Relaxed structures: Pt2Se3

Biaxial strain was applied to Pt2Se3 in the (0001) plane. Positive strain is tensile. The atoms and the rest of the lattice relaxed, so that the only stress is the imposed one.

Pt2Se3 (R-3m), relaxed in rev-vdW-DF2 (VASP):
{"group": "R-3m", "cell": {"a": 3.774, "c": 49.155}, "sites": [["Pt", "6c", 0, 0, 0.0508], ["Pt", "6c", 0, 0, 0.1505], ["Se", "6c", 0, 0, 0.2559], ["Se", "6c", 0, 0, 0.3579], ["Se", "6c", 0, 0, 0.4605]]}

Pt2Se3 (R-3m), relaxed in BEEF-vdW (VASP):
{"group": "R-3m", "cell": {"a": 3.801, "c": 52.428}, "sites": [["Pt", "6c", 0, 0, 0.0525], ["Pt", "6c", 0, 0, 0.1511], ["Se", "6c", 0, 0, 0.2558], ["Se", "6c", 0, 0, 0.3609], ["Se", "6c", 0, 0, 0.4625]]}

Pt2Se3 (R-3m), -1% biaxial strain in the (0001) plane, relaxed in r2SCAN+D3(BJ) (VASP):
{"group": "R-3m", "cell": {"a": 3.701, "c": 50.674}, "sites": [["Pt", "6c", 0, 0, 0.0519], ["Pt", "6c", 0, 0, 0.1506], ["Se", "6c", 0, 0, 0.2555], ["Se", "6c", 0, 0, 0.3594], ["Se", "6c", 0, 0, 0.4612]]}

Pt2Se3 (R-3m), -1% biaxial strain in the (0001) plane, relaxed in rev-vdW-DF2 (VASP):
{"group": "R-3m", "cell": {"a": 3.736, "c": 49.806}, "sites": [["Pt", "6c", 0, 0, 0.0509], ["Pt", "6c", 0, 0, 0.1505], ["Se", "6c", 0, 0, 0.2557], ["Se", "6c", 0, 0, 0.358], ["Se", "6c", 0, 0, 0.4603]]}

Pt2Se3 (R-3m), -1% biaxial strain in the (0001) plane, relaxed in BEEF-vdW (VASP):
{"group": "R-3m", "cell": {"a": 3.763, "c": 53.329}, "sites": [["Pt", "6c", 0, 0, 0.053], ["Pt", "6c", 0, 0, 0.1512], ["Se", "6c", 0, 0, 0.2554], ["Se", "6c", 0, 0, 0.3614], ["Se", "6c", 0, 0, 0.4625]]}

Pt2Se3 (R-3m), -2% biaxial strain in the (0001) plane, relaxed in r2SCAN+D3(BJ) (VASP):
{"group": "R-3m", "cell": {"a": 3.664, "c": 51.511}, "sites": [["Pt", "6c", 0, 0, 0.0523], ["Pt", "6c", 0, 0, 0.1507], ["Se", "6c", 0, 0, 0.2551], ["Se", "6c", 0, 0, 0.3598], ["Se", "6c", 0, 0, 0.4611]]}

Pt2Se3 (R-3m), -2% biaxial strain in the (0001) plane, relaxed in rev-vdW-DF2 (VASP):
{"group": "R-3m", "cell": {"a": 3.699, "c": 50.514}, "sites": [["Pt", "6c", 0, 0, 0.0511], ["Pt", "6c", 0, 0, 0.1505], ["Se", "6c", 0, 0, 0.2554], ["Se", "6c", 0, 0, 0.3581], ["Se", "6c", 0, 0, 0.4601]]}

Pt2Se3 (R-3m), -2% biaxial strain in the (0001) plane, relaxed in BEEF-vdW (VASP):
{"group": "R-3m", "cell": {"a": 3.725, "c": 54.368}, "sites": [["Pt", "6c", 0, 0, 0.0536], ["Pt", "6c", 0, 0, 0.1512], ["Se", "6c", 0, 0, 0.2549], ["Se", "6c", 0, 0, 0.3621], ["Se", "6c", 0, 0, 0.4625]]}

Pt2Se3 (R-3m), -3% biaxial strain in the (0001) plane, relaxed in r2SCAN+D3(BJ) (VASP):
{"group": "R-3m", "cell": {"a": 3.626, "c": 52.381}, "sites": [["Pt", "6c", 0, 0, 0.0526], ["Pt", "6c", 0, 0, 0.1507], ["Se", "6c", 0, 0, 0.2548], ["Se", "6c", 0, 0, 0.3601], ["Se", "6c", 0, 0, 0.461]]}

Pt2Se3 (R-3m), -3% biaxial strain in the (0001) plane, relaxed in rev-vdW-DF2 (VASP):
{"group": "R-3m", "cell": {"a": 3.661, "c": 51.311}, "sites": [["Pt", "6c", 0, 0, 0.0515], ["Pt", "6c", 0, 0, 0.1505], ["Se", "6c", 0, 0, 0.2551], ["Se", "6c", 0, 0, 0.3584], ["Se", "6c", 0, 0, 0.46]]}

Pt2Se3 (R-3m), -3% biaxial strain in the (0001) plane, relaxed in BEEF-vdW (VASP):
{"group": "R-3m", "cell": {"a": 3.687, "c": 55.756}, "sites": [["Pt", "6c", 0, 0, 0.0546], ["Pt", "6c", 0, 0, 0.1514], ["Se", "6c", 0, 0, 0.2541], ["Se", "6c", 0, 0, 0.3633], ["Se", "6c", 0, 0, 0.4627]]}

Pt2Se3 (R-3m), -3% biaxial strain in the (0001) plane, other dimensions held, relaxed in r2SCAN+D3(BJ) (VASP):
{"group": "R-3m", "cell": {"a": 3.626, "c": 49.895}, "sites": [["Pt", "6c", 0, 0, 0.0511], ["Pt", "6c", 0, 0, 0.1501], ["Se", "6c", 0, 0, 0.2552], ["Se", "6c", 0, 0, 0.3577], ["Se", "6c", 0, 0, 0.4595]]}

Pt2Se3 (R-3m), -3% biaxial strain in the (0001) plane, other dimensions held, relaxed in rev-vdW-DF2 (VASP):
{"group": "R-3m", "cell": {"a": 3.661, "c": 49.138}, "sites": [["Pt", "6c", 0, 0, 0.0505], ["Pt", "6c", 0, 0, 0.15], ["Se", "6c", 0, 0, 0.2551], ["Se", "6c", 0, 0, 0.3566], ["Se", "6c", 0, 0, 0.4587]]}

Pt2Se3 (R-3m), -3% biaxial strain in the (0001) plane, other dimensions held, relaxed in BEEF-vdW (VASP):
{"group": "R-3m", "cell": {"a": 3.687, "c": 52.437}, "sites": [["Pt", "6c", 0, 0, 0.0519], ["Pt", "6c", 0, 0, 0.1506], ["Se", "6c", 0, 0, 0.2554], ["Se", "6c", 0, 0, 0.3593], ["Se", "6c", 0, 0, 0.4607]]}
